Relaxed surfaces of Y4BS3 (Cmmm)

Miller indices refer to the conventional cell with roughly a = 10.9 Å, b = 7.7 Å, c = 3.8 Å. A slab's termination, or an adsorbate's site, needn't be the most stable one. Unless it was free, the lattice is the bulk crystal's, which may come from another functional.

A (021) slab (4 B, 12 S and 16 Y atoms), relaxed in PBEsol:
32
Lattice="7.6907 0 0 0.0094 7.6907 0 0 0 23.6748" pbc="T T F"
S 5.825 1.967 7.63
S 1.974 5.822 7.63
S 1.955 1.953 7.692
Y 7.636 4.001 7.839
Y 4.011 7.632 7.839
B 5.85 5.842 7.866
Y 7.646 7.637 7.872
Y 3.962 3.957 7.981
Y 5.737 5.73 10.389
S 0.064 0.064 10.507
S 3.893 0.058 10.476
Y 5.721 2.077 10.487
S 0.063 3.893 10.476
B 3.898 3.893 10.476
Y 2.084 5.719 10.487
Y 2.067 2.064 10.568
Y 3.834 3.829 13.107
Y 3.816 0.175 13.188
B 2.003 2 13.199
S 5.838 2 13.199
Y 0.18 3.816 13.188
S 2.007 5.835 13.199
S 5.837 5.83 13.167
Y 0.164 0.163 13.286
Y 1.939 1.937 15.693
B 0.051 0.051 15.809
Y 5.955 1.892 15.836
Y 5.955 5.947 15.803
Y 1.899 5.953 15.836
S 3.927 0.071 16.045
S 0.076 3.926 16.045
S 3.946 3.941 15.983

A (100) slab (3 B, 9 S and 12 Y atoms), relaxed in PBEsol with the first 8 atoms held:
24
Lattice="3.8225 0 0 0 7.7455 0 0 0 29.031" pbc="T T F"
Y 0 3.873 13.085
S 1.911 1.936 13.229
S 1.911 5.809 13.229
Y 0 0 13.373
B 0 0 15.946
Y 1.911 1.785 15.946
S 0 3.873 15.946
Y 1.911 5.961 15.946
S 1.911 1.91 7.647
S 1.911 5.836 7.647
Y 0 0 7.973
Y 0 3.873 8.034
Y 1.911 2.11 10.511
B 0 3.873 10.484
Y 1.911 5.636 10.511
S 0 0 10.572
Y 0 0 18.52
S 1.911 1.927 18.674
S 1.911 5.819 18.674
Y 0 3.873 18.786
B 0 3.873 21.217
S 0 0 21.403
Y 1.911 2.111 21.351
Y 1.911 5.635 21.351
